Relaxed structures from a DFT study of interstitial H near the interface of SiO2 on 4H-SiC(1-100)

They can include metastable forms and reference structures, such as a clean host or a free molecule. Learned potentials proposed many of the starting structures, and made any amorphous part.

A periodic cell (C80H5O69Si112, charge -1), relaxed in r2SCAN:
266
Lattice="12.3112 0 0 0 10.0772 0 -0.1149 0.7693 25.09" pbc="T T T"
Si 7.632 5.183 0.189
Si 4.539 5.285 0.169
C 7.773 7.085 0.211
C 1.499 7.187 0.24
C 4.614 7.199 0.16
H 3.046 10.029 0.168
Si 10.76 5.149 0.348
Si 1.489 5.297 0.309
C 10.754 7.041 0.382
C 6.085 4.583 1.049
Si 6.107 2.698 1.133
Si 3.038 2.787 1.108
C 9.162 4.546 1.123
Si 3.065 7.765 1.132
Si 6.173 7.78 1.056
Si -0.005 2.654 1.154
Si 9.194 2.702 1.221
C 0 4.539 1.169
C 3.045 4.68 1.176
Si 9.225 7.765 1.203
Si 12.293 7.764 1.189
C 3.053 9.633 1.192
C 12.244 9.642 1.189
C 6.177 9.662 1.155
C 9.202 9.659 1.176
Si 1.51 0.197 2.036
Si 4.602 0.207 2.018
C 1.541 2.09 2.02
C 4.561 2.106 1.994
Si 7.674 0.194 2.087
Si 10.734 0.19 2.092
C 7.643 2.09 2.062
C 10.753 2.085 2.064
C 6.16 7.118 2.849
Si 3.056 5.25 2.943
Si 6.12 5.219 2.873
Si 9.191 5.213 2.913
Si 12.294 5.201 2.946
C -0.012 7.102 2.941
C 3.065 7.138 2.913
C 9.219 7.11 2.947
Si 1.526 2.705 3.809
Si 4.58 2.709 3.792
Si 7.661 2.705 3.825
Si 10.752 2.703 3.829
C 1.523 4.594 3.833
C 4.595 4.599 3.799
C 7.654 4.593 3.795
C 10.738 4.59 3.809
Si 1.527 7.746 3.822
Si 7.674 7.735 3.81
Si 10.76 7.731 3.834
Si 4.614 7.751 3.78
C 1.513 9.634 3.812
C 4.605 9.64 3.796
C 7.678 9.623 3.839
C 10.747 9.621 3.845
Si -0.018 0.182 4.715
Si 3.059 0.181 4.696
Si 6.133 0.184 4.704
Si 9.213 0.18 4.728
C -0.017 2.079 4.699
C 3.054 2.077 4.692
C 6.12 2.078 4.682
C 9.21 2.077 4.707
Si 1.516 5.221 5.612
Si 4.598 5.221 5.581
Si 7.667 5.221 5.583
Si 10.746 5.22 5.593
C 1.526 7.115 5.596
C 4.608 7.118 5.562
C 7.676 7.113 5.58
C 10.758 7.111 5.599
Si -0.025 2.701 6.479
Si 3.053 2.697 6.47
Si 6.131 2.696 6.457
Si 9.217 2.699 6.487
C 3.061 4.588 6.488
C 6.128 4.584 6.458
C 9.212 4.588 6.472
C 12.278 4.589 6.487
Si -0.016 7.736 6.492
Si 3.071 7.734 6.48
Si 6.141 7.737 6.47
Si 9.217 7.737 6.482
C -0.017 9.624 6.482
C 3.057 9.623 6.471
C 6.138 9.625 6.47
C 9.221 9.626 6.49
C 4.596 2.066 7.324
C 7.671 2.071 7.343
C 1.506 2.071 7.352
C 10.761 2.081 7.382
Si 4.598 10.247 7.357
Si 1.517 10.253 7.372
Si 7.677 10.254 7.366
Si 10.763 10.259 7.383
Si 6.13 5.213 8.236
C 6.15 7.104 8.232
C 9.223 7.111 8.246
Si 3.063 5.21 8.283
Si 9.213 5.218 8.26
Si 12.27 5.217 8.277
C -0.019 7.109 8.264
C 3.074 7.104 8.261
Si 1.496 2.685 9.13
Si 4.604 2.687 9.086
Si 7.669 2.696 9.119
C 1.495 4.575 9.143
C 7.662 4.582 9.092
Si 1.526 7.729 9.146
Si 4.633 7.712 9.15
Si 7.686 7.733 9.141
C 1.513 9.617 9.147
C 4.605 9.598 9.12
C 7.688 9.62 9.126
C 10.77 9.629 9.148
Si 10.759 2.706 9.179
C 4.615 4.575 9.164
C 10.734 4.594 9.199
Si 10.75 7.737 9.157
C 3.06 2.031 9.916
C 6.119 2.045 9.955
C 9.206 2.075 9.999
Si 3.071 10.208 10.014
Si 6.143 10.236 10.004
Si 9.227 10.271 10.021
C -0.007 2.086 10.102
Si -0.018 10.258 10.076
Si 1.485 5.22 10.916
Si 7.652 5.22 10.851
C 1.533 7.11 10.918
C 4.677 7.085 10.93
C 7.701 7.115 10.902
C 10.743 7.133 10.937
Si 4.657 5.193 10.99
Si 10.714 5.245 11.015
Si 3.046 2.676 11.622
Si 6.09 2.631 11.722
C 3.031 4.566 11.742
Si 9.209 2.651 11.79
C 9.117 4.534 11.783
Si -0.023 7.749 11.787
Si 3.124 7.674 11.774
Si 9.218 7.819 11.817
C 3.082 9.546 11.797
C 6.148 9.635 11.761
C 9.243 9.693 11.774
Si -0.01 2.738 11.932
C 6.215 4.509 11.853
C -0.05 4.636 11.924
Si 6.208 7.758 11.851
C -0.015 9.609 11.865
C 7.622 2.041 12.633
C 4.526 2.063 12.598
C 1.62 2.02 12.655
C 10.742 2.067 12.703
Si 1.567 10.193 12.685
Si 4.613 10.242 12.66
Si 7.681 10.223 12.703
Si 10.752 10.268 12.771
O 8.685 4.906 13.158
O 3.256 6.906 13.235
O -0.054 7.1 13.292
O 6.431 7.368 13.421
O 9.157 7.572 13.396
Si 7.14 4.405 13.542
Si 2.962 5.314 13.45
Si 0.056 5.505 13.612
H 10.661 2.452 13.729
O 7.331 2.781 13.868
O 2.137 2.463 13.967
Si 3.779 2.752 14.136
O 7.709 9.499 14.129
H 4.635 9.787 14.066
O 1.532 5.215 14.191
O 1.685 9.672 14.215
O 3.955 4.381 14.328
Si 7.772 7.776 14.439
O 10.814 9.843 14.352
O 11.348 5.125 14.805
O 6.442 4.878 14.882
H 8.123 6.429 14.932
O 4.259 2.108 15.516
Si 1.684 8.996 15.678
O 2.71 7.732 15.789
Si 11.1 9.445 15.898
O 0.153 8.548 15.994
O 7.377 8.159 16.078
Si 11.28 4.757 16.38
Si 6.052 5.154 16.407
O 5.022 6.414 16.427
O 10.94 3.175 16.491
O 9.847 8.754 16.616
O 2.208 10.123 16.739
O 11.448 0.676 16.776
Si 3.956 7.54 16.829
Si 4.166 2.868 16.945
O 2.894 3.869 17.027
O 5.426 3.836 17.13
O 0.411 4.985 17.132
O 10.108 5.566 17.123
O 4.554 9.056 17.085
O 7.406 5.335 17.218
Si 8.367 8.5 17.274
Si 11.633 2.085 17.464
O 0.874 2.471 17.708
Si 3.516 10.173 17.708
Si 1.494 3.967 17.802
O 4.08 1.598 17.954
Si 8.75 5.656 18.008
O 7.737 9.802 18.071
O 3.28 7.105 18.251
O 8.592 7.251 18.366
O 10.993 2.173 18.942
O 8.847 4.48 19.164
O 3.12 9.614 19.183
O 1.817 4.379 19.337
Si 3.345 8.051 19.564
Si 8.022 10.312 19.585
O 9.594 9.882 19.677
O 7.892 1.888 19.86
O 4.839 7.883 20.155
Si 8.568 3.354 20.328
O 11.727 8.238 20.352
Si 11.278 2.228 20.533
O 2.119 7.624 20.508
O 7.034 9.415 20.578
Si 1.22 4.387 20.836
Si 10.694 9.443 20.766
O 0.224 3.127 20.989
O 0.39 5.778 21.031
O 11.54 0.72 21.084
O 9.931 2.916 21.105
Si 0.625 7.384 21.065
Si 6.129 8.139 21.09
O 6.955 6.745 21.236
O 7.775 4.242 21.462
O 2.45 4.193 21.916
O 9.712 9.013 21.968
Si 7.802 5.71 22.165
O 9.255 6.462 22.361
O 0.618 7.904 22.584
O 5.499 8.339 22.563
Si 9.398 7.923 23.079
O 2.939 8.973 23.122
Si 2.749 4.527 23.471
Si 4.474 8.938 23.627
O 4.101 5.435 23.745
O 7.303 5.519 23.711
Si 1.409 8.797 23.651
O 0.777 10.313 23.685
O 4.962 10.507 23.741
O 7.65 0.908 23.855
O 10.499 0.88 23.889
O 1.462 5.433 23.896
O 8.02 8.269 23.916
H 10.703 5.507 24.027
O 10.675 8.144 24.059
O 2.865 3.276 24.545
Si 11.988 1.043 24.562
Si 6.176 1.125 24.552
Si 9.074 1.212 24.599
O 5.968 2.736 24.741
O -0.085 2.662 24.761
O 9.084 2.834 24.808

A periodic cell (C80H5O69Si112, charge -1), relaxed in r2SCAN:
266
Lattice="12.3112 0 0 0 10.0772 0 -0.1149 0.7693 25.09" pbc="T T T"
C 4.613 7.202 0.148
Si 7.63 5.176 0.186
Si 4.534 5.287 0.163
C 7.769 7.082 0.203
C 1.497 7.195 0.229
H 3.044 10.045 0.169
Si 1.487 5.305 0.31
Si 10.759 5.155 0.35
C 10.751 7.047 0.369
Si 6.17 7.785 1.049
Si 6.104 2.706 1.135
Si 3.035 2.797 1.121
C 6.08 4.59 1.05
C 9.162 4.555 1.128
Si 3.064 7.777 1.121
Si -0.006 2.664 1.157
Si 9.194 2.711 1.225
C -0.001 4.55 1.175
C 3.043 4.691 1.18
Si 9.222 7.772 1.194
Si 12.291 7.774 1.177
C 3.052 9.646 1.193
C 6.175 9.669 1.156
C 9.202 9.668 1.176
C 12.244 9.653 1.189
Si 1.508 0.21 2.039
Si 4.601 0.219 2.019
C 1.538 2.103 2.03
C 4.56 2.118 2.003
Si 7.673 0.205 2.086
Si 10.733 0.201 2.093
C 7.641 2.102 2.066
C 10.753 2.096 2.071
C 6.157 7.135 2.849
Si 6.117 5.235 2.872
Si 9.19 5.23 2.914
Si 12.293 5.218 2.947
Si 3.055 5.269 2.942
C 9.217 7.127 2.945
C 12.295 7.12 2.938
C 3.062 7.157 2.912
Si 1.524 2.726 3.816
Si 4.579 2.729 3.798
Si 7.66 2.725 3.828
Si 10.752 2.722 3.834
C 1.522 4.616 3.837
C 4.593 4.62 3.802
C 7.652 4.613 3.797
C 10.738 4.61 3.813
Si 1.522 7.766 3.821
Si 4.611 7.772 3.78
Si 7.672 7.755 3.809
Si 10.757 7.751 3.834
C 7.677 9.643 3.843
C 1.509 9.655 3.818
C 4.603 9.661 3.801
C 10.745 9.64 3.85
Si -0.022 0.204 4.723
Si 3.056 0.206 4.7
Si 6.132 0.208 4.708
Si 9.212 0.202 4.733
C -0.019 2.102 4.71
C 3.054 2.102 4.702
C 6.12 2.102 4.691
C 9.209 2.1 4.715
Si 1.517 5.248 5.613
Si 4.596 5.25 5.582
Si 7.666 5.247 5.583
Si 10.746 5.246 5.594
C 1.519 7.143 5.603
C 4.604 7.147 5.567
C 7.674 7.14 5.585
C 10.754 7.138 5.606
Si -0.023 2.729 6.487
Si 3.052 2.73 6.479
Si 6.13 2.729 6.464
Si 9.217 2.728 6.494
C -0.03 4.619 6.489
C 3.061 4.621 6.494
C 6.126 4.617 6.46
C 9.212 4.618 6.474
Si -0.024 7.765 6.503
Si 3.064 7.767 6.481
Si 6.139 7.77 6.472
Si 9.214 7.766 6.49
C -0.022 9.653 6.497
C 3.054 9.656 6.478
C 6.137 9.658 6.478
C 9.22 9.655 6.501
C 4.596 2.106 7.338
C 1.508 2.105 7.367
C 7.67 2.105 7.354
C 10.761 2.11 7.394
Si 1.514 10.287 7.382
Si 4.595 10.288 7.359
Si 7.678 10.289 7.375
Si 10.758 10.288 7.4
Si 6.128 5.252 8.233
C 6.147 7.145 8.238
Si -0.035 5.25 8.274
Si 3.064 5.251 8.287
Si 9.217 5.253 8.257
C -0.032 7.144 8.286
C 3.064 7.146 8.264
C 9.216 7.147 8.263
Si 1.502 2.725 9.147
Si 4.604 2.739 9.101
Si 7.671 2.738 9.129
C 1.499 4.615 9.15
C 7.664 4.624 9.082
Si 4.622 7.765 9.139
C 4.603 9.651 9.121
C 7.684 9.664 9.143
Si 10.765 2.736 9.188
C 4.617 4.627 9.171
C 10.746 4.628 9.184
Si 1.517 7.771 9.159
Si 7.678 7.778 9.151
Si 10.733 7.773 9.19
C 1.509 9.658 9.161
C 10.763 9.661 9.178
C 3.065 2.082 9.943
C 6.122 2.117 9.981
C 9.209 2.099 10.011
Si 3.069 10.261 10.021
Si 6.136 10.312 10
C -0.002 2.122 10.122
Si -0.017 10.294 10.097
Si 9.221 10.296 10.056
Si 7.657 5.263 10.834
Si 1.494 5.262 10.924
C 1.516 7.155 10.934
C 4.657 7.153 10.915
C 7.675 7.166 10.928
Si 4.669 5.258 10.997
Si 10.738 5.276 10.986
C 10.706 7.173 10.995
Si 3.059 2.731 11.658
C 3.044 4.622 11.747
C 9.157 4.578 11.711
Si 6.09 2.734 11.758
Si 9.227 2.708 11.782
Si 3.111 7.733 11.777
Si -0.037 7.785 11.819
Si 6.158 7.859 11.806
C 3.083 9.604 11.798
C 6.144 9.734 11.753
C 9.221 9.72 11.848
C 6.236 4.603 11.868
C -0.04 4.669 11.921
Si 9.156 7.838 11.893
C -0.018 9.649 11.892
Si 0.003 2.774 11.955
C 4.538 2.135 12.64
C 1.637 2.065 12.698
C 10.744 2.107 12.725
C 7.636 2.172 12.653
Si 1.576 10.231 12.71
Si 4.604 10.32 12.666
Si 7.65 10.366 12.706
Si 10.759 10.308 12.81
O 8.805 5.012 13.061
O 3.262 6.962 13.226
O 12.21 7.116 13.317
O 6.28 7.583 13.421
Si 2.978 5.369 13.456
O 8.906 7.576 13.511
Si 7.263 4.596 13.56
Si 0.057 5.516 13.619
H 10.653 2.504 13.747
O 7.42 2.954 13.882
O 2.158 2.508 14.009
H 4.63 9.845 14.064
Si 3.804 2.81 14.213
O 1.543 5.263 14.182
O 1.712 9.638 14.209
O 7.58 9.71 14.19
O 3.984 4.45 14.324
Si 7.564 8.056 14.346
O 10.803 9.822 14.378
O 11.366 5.067 14.8
O 6.954 5.533 14.791
H 5.968 3.695 15.42
O 4.285 2.156 15.583
Si 1.739 8.918 15.661
O 2.743 7.642 15.76
O 7.549 7.869 15.944
Si 11.138 9.365 15.909
O 0.196 8.487 15.961
Si 6.08 4.891 16.254
O 5.058 6.257 16.333
O 10.971 3.053 16.434
Si 11.287 4.646 16.365
O 9.908 8.601 16.601
O 2.266 10.037 16.716
O 11.429 0.563 16.844
Si 4.011 7.371 16.782
O 2.818 3.723 17.031
Si 4.19 2.841 17.079
O 0.392 4.88 17.146
O 10.099 5.422 17.104
O 4.599 8.909 17.059
O 7.432 5.041 17.156
Si 8.438 8.309 17.234
Si 11.601 1.996 17.489
O 5.294 3.899 17.496
Si 3.575 10.047 17.688
O 0.825 2.369 17.806
Si 1.462 3.863 17.842
O 4.117 1.468 17.97
Si 8.715 5.448 17.959
O 7.752 9.616 17.973
O 3.303 6.959 18.202
O 8.547 7.061 18.299
O 10.901 2.132 18.938
O 3.144 9.465 19.145
O 8.86 4.344 19.175
O 1.775 4.313 19.369
Si 3.339 7.898 19.515
Si 8.004 10.178 19.499
O 9.577 9.745 19.609
O 7.877 1.752 19.805
O 4.81 7.72 20.158
Si 8.533 3.227 20.324
O 11.701 8.136 20.337
Si 11.23 2.146 20.527
O 2.091 7.496 20.45
O 7.004 9.29 20.481
Si 10.672 9.349 20.722
Si 1.173 4.314 20.862
O 0.163 3.057 21
O 11.522 10.702 21.023
O 9.87 2.769 21.139
O 0.35 5.705 21.086
Si 0.612 7.307 21.057
Si 6.103 8.039 21.059
O 6.94 6.66 21.251
O 7.764 4.153 21.464
O 2.405 4.124 21.944
O 9.684 8.961 21.937
Si 7.8 5.626 22.163
O 9.242 6.408 22.366
O 5.493 8.329 22.529
O 0.634 7.899 22.555
Si 9.379 7.882 23.062
O 2.94 8.977 23.109
Si 2.734 4.508 23.478
Si 1.408 8.796 23.628
Si 4.48 8.933 23.602
O 4.087 5.422 23.745
O 7.308 5.468 23.72
O 0.769 10.31 23.677
O 4.974 10.499 23.731
O 7.652 0.912 23.857
O 10.5 0.88 23.886
O 1.456 5.429 23.904
O 8.007 8.251 23.902
H 10.706 5.5 24.033
O 10.658 8.127 24.04
Si 6.176 1.127 24.55
Si 11.99 1.048 24.558
Si 9.076 1.219 24.596
O 2.858 3.269 24.566
O 5.962 2.737 24.745
O -0.086 2.668 24.765
O 9.088 2.841 24.813

A periodic cell (C80H5O69Si112, charge -1), relaxed in r2SCAN:
266
Lattice="12.3112 0 0 0 10.0772 0 -0.1149 0.7693 25.09" pbc="T T T"
C 4.603 7.198 0.146
Si 7.621 5.172 0.182
Si 4.526 5.286 0.173
C 7.761 7.078 0.195
C 1.483 7.187 0.218
H 3.029 10.039 0.169
Si 1.476 5.297 0.307
Si 10.745 5.148 0.351
C 10.741 7.04 0.366
Si 6.158 7.78 1.044
Si 6.091 2.701 1.137
Si 3.023 2.792 1.125
C 9.148 4.549 1.132
C 6.072 4.585 1.054
Si 3.05 7.771 1.113
Si 9.18 2.705 1.227
Si 12.291 2.657 1.157
C 12.297 4.543 1.175
C 3.03 4.685 1.186
Si 9.21 7.766 1.19
Si 12.28 7.766 1.174
C 3.037 9.64 1.192
C 12.23 9.645 1.189
C 6.162 9.664 1.157
C 9.187 9.662 1.178
Si 1.493 0.203 2.039
Si 4.586 0.212 2.019
C 1.522 2.096 2.033
C 4.546 2.112 2.007
Si 7.658 0.199 2.087
Si 10.719 0.194 2.093
C 7.628 2.095 2.069
C 10.738 2.09 2.073
C 6.141 7.128 2.848
Si 6.102 5.228 2.875
Si 9.173 5.223 2.916
Si 12.275 5.211 2.948
Si 3.036 5.263 2.947
C 9.2 7.12 2.944
C 12.279 7.112 2.938
C 3.044 7.151 2.91
Si 1.504 2.718 3.818
Si 4.562 2.722 3.8
Si 7.642 2.718 3.83
Si 10.733 2.715 3.836
C 1.502 4.608 3.843
C 4.576 4.613 3.807
C 7.635 4.606 3.803
C 10.719 4.603 3.818
Si 7.655 7.747 3.808
Si 10.74 7.744 3.833
Si 1.504 7.759 3.821
Si 4.592 7.764 3.778
C 1.49 9.647 3.82
C 7.659 9.636 3.845
C 4.585 9.653 3.802
C 10.727 9.633 3.852
Si 3.037 0.197 4.7
Si 6.113 0.2 4.709
Si 9.193 0.194 4.734
Si 12.27 0.197 4.724
C 3.034 2.094 4.703
C 6.102 2.094 4.694
C 9.19 2.093 4.719
C 12.271 2.095 4.714
Si 1.49 5.24 5.619
Si 4.573 5.241 5.586
Si 7.645 5.239 5.588
Si 10.723 5.239 5.6
C 1.496 7.135 5.605
C 4.582 7.138 5.568
C 7.653 7.132 5.586
C 10.733 7.13 5.606
Si 3.026 2.72 6.478
Si 6.108 2.719 6.466
Si 9.194 2.72 6.498
Si 12.261 2.722 6.492
C 3.036 4.611 6.498
C 6.105 4.607 6.467
C 9.188 4.61 6.485
C 12.252 4.611 6.503
Si 3.042 7.757 6.483
Si 6.117 7.76 6.473
Si 9.193 7.758 6.489
Si 12.265 7.757 6.504
C 3.03 9.646 6.48
C 6.115 9.648 6.48
C 9.197 9.647 6.504
C 12.265 9.646 6.499
C 4.571 2.094 7.333
C 1.48 2.096 7.366
C 7.648 2.096 7.359
C 10.733 2.105 7.404
Si 1.49 10.278 7.383
Si 4.571 10.275 7.361
Si 7.654 10.28 7.376
Si 10.734 10.282 7.403
Si 6.101 5.24 8.241
C 6.123 7.134 8.241
Si 3.032 5.239 8.29
Si 9.188 5.245 8.271
Si 12.241 5.243 8.293
C 3.04 7.134 8.268
C 9.194 7.138 8.263
C 12.254 7.136 8.287
Si 1.467 2.715 9.143
Si 4.571 2.721 9.093
Si 7.643 2.726 9.133
C 7.635 4.612 9.105
Si 4.599 7.749 9.145
Si 7.657 7.766 9.148
C 4.573 9.634 9.125
C 7.66 9.652 9.145
Si 10.731 2.732 9.202
C 1.467 4.606 9.16
C 4.586 4.611 9.17
C 10.705 4.624 9.222
Si 1.492 7.761 9.16
Si 10.711 7.766 9.189
C 1.48 9.648 9.162
C 10.736 9.657 9.181
C 3.031 2.066 9.928
C 6.088 2.089 9.967
C 9.174 2.101 10.035
Si 3.037 10.245 10.025
Si 6.106 10.283 10.002
C -0.035 2.118 10.124
Si -0.044 10.29 10.101
Si 9.194 10.294 10.057
Si 1.459 5.254 10.937
Si 7.618 5.253 10.859
C 1.494 7.146 10.933
C 4.639 7.131 10.925
C 7.664 7.152 10.922
Si 4.62 5.236 10.992
Si 10.69 5.277 11.039
C 10.691 7.17 10.994
Si 3.014 2.716 11.636
Si 6.041 2.695 11.729
Si 9.182 2.706 11.817
C 3.01 4.605 11.755
C 9.087 4.584 11.799
Si 3.086 7.718 11.783
Si -0.052 7.788 11.816
Si 6.156 7.819 11.815
C 3.047 9.587 11.805
C 6.112 9.692 11.762
C 9.194 9.715 11.841
C 6.176 4.569 11.864
C 12.235 4.671 11.949
Si 9.153 7.838 11.876
C -0.046 9.648 11.892
Si -0.035 2.773 11.954
C 4.492 2.106 12.604
C 7.576 2.133 12.647
C 1.592 2.061 12.676
C 10.709 2.105 12.733
Si 1.542 10.227 12.729
Si 4.567 10.289 12.67
Si 7.619 10.341 12.684
Si 10.732 10.306 12.812
O 8.649 4.965 13.169
O 3.246 6.943 13.223
O 12.217 7.134 13.315
O 6.395 7.478 13.414
Si 2.971 5.356 13.473
O 8.964 7.576 13.501
Si 7.097 4.478 13.56
Si 0.056 5.544 13.643
H 10.639 2.494 13.76
O 7.269 2.855 13.893
O 2.109 2.525 13.977
H 4.61 9.817 14.068
Si 3.754 2.785 14.16
O 1.537 5.25 14.191
O 1.669 9.708 14.244
O 7.575 9.714 14.188
O 3.97 4.413 14.341
Si 7.628 8.082 14.329
O 10.763 9.838 14.378
O 6.516 5.139 14.875
O 11.378 5.176 14.864
H 4.838 7.444 15.246
O 4.247 2.075 15.491
Si 1.742 8.968 15.712
O 2.675 7.693 15.801
O 7.641 7.784 15.909
Si 11.142 9.434 15.918
O 0.179 8.556 15.992
Si 11.47 4.748 16.428
O 11.087 3.174 16.482
Si 6.28 5.056 16.501
Si 4.225 7.471 16.593
O 9.915 8.684 16.633
O 2.29 10.114 16.742
O 11.454 0.672 16.788
Si 4.336 2.773 16.958
O 5.699 3.611 16.999
O 7.815 4.979 16.992
O 0.643 4.935 17.073
O 5.383 6.238 17.061
O 4.688 9.046 17.058
O 3.118 3.827 17.153
Si 8.46 8.31 17.237
O 10.395 5.536 17.328
Si 11.75 2.07 17.463
O 1.001 2.426 17.678
Si 3.623 10.087 17.693
Si 1.664 3.907 17.82
O 4.231 1.507 17.951
Si 8.926 5.476 18.01
O 7.748 9.596 17.976
O 3.345 7.1 18.052
O 8.587 7.063 18.305
O 11.098 2.172 18.935
O 8.921 4.359 19.211
O 3.201 9.536 19.165
O 1.847 4.293 19.38
Si 3.372 7.93 19.405
Si 8.014 10.172 19.499
O 9.597 9.77 19.604
O 7.904 1.759 19.798
O 4.815 7.718 20.133
Si 8.582 3.216 20.338
O 2.111 7.512 20.35
O 11.713 8.133 20.304
Si 11.315 2.144 20.535
O 7.025 9.282 20.486
Si 10.697 9.349 20.707
Si 1.226 4.32 20.862
Si 0.657 7.318 20.995
Si 6.094 8.028 21.038
O 11.564 10.69 21.022
O 9.929 2.745 21.116
O 0.227 3.059 21.051
O 0.397 5.711 21.051
O 6.938 6.645 21.245
O 7.804 4.138 21.472
O 2.454 4.137 21.946
O 9.71 8.954 21.924
Si 7.806 5.623 22.16
O 9.245 6.408 22.36
O 0.665 7.897 22.505
O 5.494 8.319 22.519
Si 9.389 7.883 23.053
O 2.939 8.981 23.113
Si 2.743 4.507 23.486
Si 1.402 8.787 23.608
Si 4.48 8.923 23.59
O 7.31 5.461 23.717
O 0.754 10.298 23.674
O 4.971 10.491 23.727
O 4.092 5.419 23.759
O 7.641 0.908 23.858
O 10.486 0.872 23.888
O 1.454 5.416 23.905
O 8.017 8.251 23.898
H 10.687 5.488 24.035
O 10.669 8.117 24.036
Si 6.164 1.123 24.549
Si 11.978 1.038 24.556
Si 9.065 1.213 24.598
O 2.857 3.263 24.572
O 5.949 2.732 24.748
O -0.098 2.658 24.767
O 9.076 2.835 24.815
